Relaxed structures: Al0.875Ga0.125N/AlN on Al0.375Ga0.625N(10−10)

Each layer is strained to the substrate's lattice, and an alloy is one quasirandom cell.

Bulk Al0.875Ga0.125N, strained in its (10-10) plane (14 Al, 2 Ga and 16 N atoms), relaxed in r2SCAN+rVV10:
32
Lattice="10.204 0 0 0 6.304 0 0 -3.152 5.3385" pbc="T T T"
N 0.642 1.576 0.901
Al 3.818 1.576 0.891
N 5.742 1.576 0.899
Al 8.92 1.576 0.893
N 0.711 4.728 0.904
Al 3.806 4.728 0.895
N 5.727 4.728 0.94
Ga 8.94 4.727 0.903
Al 1.28 0.007 1.778
N 3.196 0.005 1.768
Al 6.358 0.003 1.778
N 8.277 0.034 1.789
Al 1.28 3.145 1.778
N 3.196 3.147 1.768
Al 6.358 3.15 1.778
N 8.277 3.117 1.789
N 0.651 -0.002 3.568
Al 3.808 -0.004 3.561
N 5.721 -0.038 3.553
Al 8.932 -0.006 3.559
N 0.651 3.154 3.568
Al 3.808 3.156 3.561
N 5.721 3.19 3.553
Al 8.932 3.158 3.559
Al 1.268 -1.576 4.446
N 3.186 -1.576 4.44
Al 6.369 -1.576 4.447
N 8.301 -1.576 4.437
Al 1.277 1.576 4.438
N 3.201 1.576 4.434
Ga 6.367 1.576 4.441
N 8.338 1.576 4.399

Bulk AlN, strained in its (10-10) plane (AlN), relaxed in r2SCAN+rVV10:
{"group": "Cmc2_1", "cell": {"a": 3.152, "b": 5.311, "c": 5.102}, "sites": [["Al", "4a", 0, 0.3326, 0.2514], ["N", "4a", 0, 0.3307, 0.8736]]}

A superlattice of the two layers (60 Al, 4 Ga and 64 N atoms), relaxed in r2SCAN:
128
Lattice="10.204 0 0 0 6.304 0 0 0 21.2989" pbc="T T T"
N 0.644 1.576 0.909
Al 3.82 1.576 0.897
N 5.742 1.576 0.903
Al 8.921 1.576 0.897
N 0.705 4.728 0.906
Al 3.818 4.728 0.895
N 5.746 4.728 0.894
Ga 8.929 4.728 0.892
Al 1.281 0.005 1.781
N 3.2 0.002 1.769
N 8.278 0.034 1.79
Al 1.281 3.147 1.781
N 8.278 3.118 1.79
N 3.2 3.15 1.769
Al 6.359 3.154 1.771
Al 6.359 6.302 1.771
N 5.723 3.193 3.547
N 5.723 6.263 3.547
N 0.653 3.154 3.57
Al 3.81 3.157 3.562
Al 8.934 3.159 3.559
N 0.653 6.302 3.57
Al 3.81 6.299 3.562
Al 8.934 6.297 3.559
Al 1.279 1.576 4.439
N 3.203 1.576 4.434
Ga 6.368 1.576 4.435
N 8.341 1.576 4.401
Al 1.269 4.728 4.448
N 3.188 4.728 4.441
Al 6.371 4.728 4.446
N 8.302 4.728 4.438
N 0.714 1.576 6.242
Al 3.809 1.576 6.233
Ga 8.94 1.576 6.246
N 0.643 4.728 6.24
Al 3.82 4.728 6.228
N 5.744 4.728 6.236
Al 8.922 4.728 6.233
N 5.73 1.576 6.276
Al 1.282 3.16 7.116
N 3.199 3.157 7.105
Al 6.36 3.156 7.116
N 8.279 3.19 7.133
Al 1.282 6.296 7.116
N 3.199 6.298 7.105
Al 6.36 6.3 7.116
N 8.279 6.266 7.133
N 0.652 0.002 8.903
Al 3.809 0.002 8.898
N 5.724 0.035 8.892
Al 8.933 0.001 8.904
N 5.724 3.117 8.892
N 0.652 3.15 8.903
Al 3.809 3.15 8.898
Al 8.933 3.151 8.904
Al 1.269 1.576 9.778
N 3.189 1.576 9.772
Al 6.37 1.576 9.781
N 8.299 1.576 9.77
Al 1.267 4.728 9.78
N 3.194 4.728 9.772
Ga 6.378 4.728 9.785
N 8.359 4.728 9.782
N 0.642 1.576 11.568
Al 3.817 1.576 11.56
N 5.748 1.576 11.572
Al 8.919 1.576 11.561
N 0.652 4.728 11.575
Al 3.808 4.728 11.566
N 5.727 4.728 11.622
Al 8.933 4.728 11.575
Al 1.268 0.003 12.441
N 3.192 0.003 12.433
N 8.297 0 12.432
Al 1.268 3.149 12.441
N 3.192 3.149 12.433
N 8.297 3.152 12.432
Al 6.369 0.004 12.451
Al 6.369 3.148 12.451
N 0.643 0.001 14.23
Al 3.817 0.001 14.221
N 5.745 0.003 14.237
Al 8.92 0.001 14.221
N 5.745 3.149 14.237
N 0.643 3.151 14.23
Al 3.817 3.151 14.221
Al 8.92 3.151 14.221
Al 1.267 1.576 15.099
N 3.194 1.576 15.09
Al 6.369 1.576 15.104
N 8.296 1.576 15.086
Al 1.267 4.728 15.098
N 3.194 4.728 15.089
Al 6.368 4.728 15.1
N 8.296 4.728 15.087
N 0.644 1.576 16.887
Al 3.817 1.576 16.878
N 5.744 1.576 16.889
Al 8.921 1.576 16.872
N 0.643 4.728 16.888
Al 3.817 4.728 16.878
N 5.745 4.728 16.889
Al 8.919 4.728 16.876
N 3.193 0 17.746
N 8.296 0.003 17.739
N 8.296 3.149 17.739
N 3.193 3.152 17.746
Al 1.267 0 17.756
Al 6.369 0.001 17.755
Al 1.267 3.152 17.756
Al 6.369 3.151 17.755
N 0.644 0 19.546
Al 3.818 0.002 19.534
N 5.743 0.003 19.542
Al 8.921 0.005 19.525
Al 3.818 3.15 19.534
N 5.743 3.149 19.542
Al 8.921 3.147 19.525
N 0.644 3.152 19.546
Al 1.267 1.576 20.417
N 3.193 1.576 20.406
Al 6.368 1.576 20.414
N 8.299 1.576 20.405
Al 1.279 4.728 20.407
N 3.202 4.728 20.401
Al 6.359 4.728 20.403
N 8.278 4.728 20.353
